Relaxed structures: P-6m2 WC(10-10) on Pm-3m PrHg(100)

9 cells of WC(10-10) on 5 of PrHg(100), with [1-210] along [012]; the film is strained by +0.6% and −1.8% in the plane and +0.4% along its normal. The learned potential PET-MAD placed the film on the substrate, for up to three pairs of terminations. DFT then relaxed up to 6 Å on each side of the interface, with the rest of the substrate held and the rest of the film rigid, and the same atoms of each slab alone.

The interface (45 C, 20 Hg, 20 Pr and 45 W atoms), relaxed in r2SCAN+rVV10:
130
Lattice="3.8251 7.6502 0 -7.6502 3.8251 0 0 0 40.32" pbc="T T F"
Hg -1.905 1.903 6.803
Hg -5.73 5.728 6.803
Hg -1.905 5.728 6.803
Hg 1.92 5.728 6.803
Hg -1.905 9.554 6.803
Pr -3.819 3.817 8.616
Pr 0.006 3.817 8.616
Pr -3.819 7.643 8.616
Pr 0.006 7.642 8.616
Pr -3.819 11.468 8.616
Hg -1.903 1.915 10.592
Hg -5.729 5.74 10.592
Hg -1.903 5.74 10.592
Hg 1.922 5.74 10.592
Hg -1.903 9.566 10.592
Pr 0 0 12.598
Pr -3.825 3.825 12.598
Pr 0 3.825 12.598
Pr -3.825 7.65 12.598
Pr 0 7.65 12.598
Hg -1.913 1.913 14.511
Hg -5.738 5.738 14.511
Hg -1.913 5.738 14.511
Hg 1.913 5.738 14.511
Hg -1.913 9.563 14.511
Pr -3.806 3.826 16.445
Pr -0.003 3.825 16.383
Pr -0.004 7.636 16.444
Pr 0.005 0.022 16.459
Pr -3.842 7.658 16.451
Hg -1.908 1.998 18.305
Hg -1.829 5.727 18.302
Hg 1.895 5.665 18.299
Hg -5.809 5.76 18.296
Hg -1.915 9.567 18.364
Pr 0.007 3.827 20.255
Pr -4.098 3.933 20.397
Pr 3.697 7.394 20.423
Pr -3.549 7.546 20.415
Pr 0.107 7.906 20.402
C -1.232 1.295 22.516
C -3.8 2.546 22.465
C -6.319 3.878 22.465
C -2.569 5.114 22.51
C 1.249 6.448 22.506
C -5.072 6.453 22.511
C -1.317 7.681 22.468
C -3.835 9.017 22.458
C 0.007 3.868 22.61
W -1.906 9.607 23.207
W 0.651 1.945 23.257
W -1.911 3.222 23.264
W -4.455 4.519 23.33
W 1.926 4.518 23.26
W -0.637 5.792 23.254
W -3.18 7.05 23.337
W 3.183 7.055 23.333
W 0.658 8.335 23.328
C -0.625 2.592 24.962
C -3.174 3.863 24.962
C 0.64 5.148 24.96
C -5.734 5.15 24.969
C -1.901 6.414 24.97
C -4.463 7.702 24.962
C 1.919 7.695 24.986
C -0.638 8.969 24.956
C -3.171 10.245 24.958
W 0.011 0.687 25.813
W -2.543 1.96 25.813
W -5.094 3.228 25.807
W 1.282 3.236 25.805
W -1.267 4.503 25.805
W -3.818 5.782 25.815
W 2.557 5.78 25.813
W 0.003 7.052 25.812
W -2.542 8.336 25.808
C -1.267 1.32 27.489
C -3.817 2.595 27.489
C -6.367 3.87 27.489
C 0.008 3.87 27.489
C -2.542 5.145 27.489
C -5.092 6.42 27.489
C 1.283 6.42 27.489
C -1.267 7.695 27.489
C -3.817 8.97 27.489
W 0.643 1.957 28.337
W -1.907 3.232 28.337
W -4.457 4.507 28.337
W 1.919 4.507 28.337
W -0.632 5.782 28.337
W -3.182 7.057 28.337
W 3.194 7.057 28.337
W 0.643 8.332 28.337
W -1.907 9.607 28.337
C -0.634 2.595 30.012
C -3.184 3.87 30.012
C -5.734 5.145 30.012
C 0.641 5.145 30.012
C -1.909 6.42 30.012
C -4.459 7.695 30.012
C 1.916 7.695 30.012
C -0.634 8.97 30.012
C -3.184 10.245 30.012
W 0.006 0.682 30.873
W -2.545 1.958 30.873
W -5.095 3.233 30.873
W 1.281 3.233 30.873
W -1.27 4.508 30.873
W -3.82 5.783 30.873
W 2.556 5.783 30.873
W 0.006 7.058 30.873
W -2.545 8.333 30.873
C -1.27 1.319 32.576
C -3.82 2.595 32.576
C -6.37 3.87 32.576
C 0.005 3.87 32.576
C -2.545 5.145 32.576
C -5.095 6.42 32.576
C 1.28 6.42 32.576
C -1.27 7.695 32.576
C -3.82 8.97 32.576
W 0.644 1.957 33.319
W -1.906 3.232 33.319
W -4.457 4.507 33.319
W 1.919 4.507 33.319
W -0.631 5.782 33.319
W -3.181 7.057 33.319
W 3.194 7.057 33.319
W 0.644 8.332 33.319
W -1.906 9.607 33.319

The strained slab of P-6m2 WC(10-10) alone (45 C and 45 W atoms), relaxed in r2SCAN+rVV10:
90
Lattice="3.8251 7.6502 0 -7.6502 3.8251 0 0 0 24" pbc="T T F"
C -1.264 1.329 6.663
C -3.814 2.603 6.663
C -6.364 3.879 6.663
C 0.011 3.879 6.663
C -2.539 5.154 6.663
C -5.09 6.429 6.663
C 1.286 6.429 6.663
C -1.264 7.704 6.663
C -3.814 8.979 6.663
W 0.648 1.966 7.286
W -1.902 3.241 7.286
W -4.452 4.516 7.286
W 1.923 4.516 7.286
W -0.627 5.791 7.286
W -3.177 7.066 7.286
W 3.198 7.066 7.286
W 0.648 8.341 7.286
W -1.902 9.616 7.286
C -0.627 2.603 8.994
C -3.177 3.878 8.994
C -5.727 5.153 8.994
C 0.648 5.153 8.994
C -1.902 6.428 8.994
C -4.452 7.703 8.994
C 1.923 7.703 8.994
C -0.627 8.978 8.994
C -3.177 10.253 8.994
W 0.01 0.691 9.827
W -2.54 1.966 9.827
W -5.09 3.241 9.827
W 1.286 3.241 9.827
W -1.265 4.516 9.827
W -3.815 5.791 9.827
W 2.561 5.791 9.827
W 0.01 7.066 9.827
W -2.54 8.341 9.827
C -1.264 1.328 11.506
C -3.814 2.603 11.506
C -6.364 3.878 11.506
C 0.011 3.878 11.506
C -2.539 5.154 11.506
C -5.089 6.428 11.506
C 1.286 6.428 11.506
C -1.264 7.704 11.506
C -3.814 8.979 11.506
W 0.647 1.966 12.354
W -1.903 3.241 12.354
W -4.453 4.516 12.354
W 1.922 4.516 12.354
W -0.628 5.791 12.354
W -3.178 7.066 12.354
W 3.197 7.066 12.354
W 0.647 8.341 12.354
W -1.903 9.616 12.354
C -0.63 2.603 14.029
C -3.18 3.878 14.029
C -5.73 5.153 14.029
C 0.645 5.153 14.029
C -1.905 6.428 14.029
C -4.455 7.703 14.029
C 1.92 7.703 14.029
C -0.63 8.979 14.029
C -3.18 10.254 14.029
W 0.009 0.691 14.89
W -2.541 1.966 14.89
W -5.091 3.241 14.89
W 1.284 3.241 14.89
W -1.266 4.516 14.89
W -3.816 5.791 14.89
W 2.559 5.791 14.89
W 0.009 7.066 14.89
W -2.541 8.341 14.89
C -1.267 1.328 16.593
C -3.817 2.603 16.593
C -6.367 3.878 16.593
C 0.009 3.878 16.593
C -2.542 5.153 16.593
C -5.092 6.428 16.593
C 1.284 6.428 16.593
C -1.267 7.703 16.593
C -3.817 8.978 16.593
W 0.647 1.965 17.336
W -1.903 3.24 17.336
W -4.453 4.515 17.336
W 1.922 4.515 17.336
W -0.628 5.79 17.336
W -3.178 7.065 17.336
W 3.197 7.065 17.336
W 0.647 8.341 17.336
W -1.903 9.616 17.336
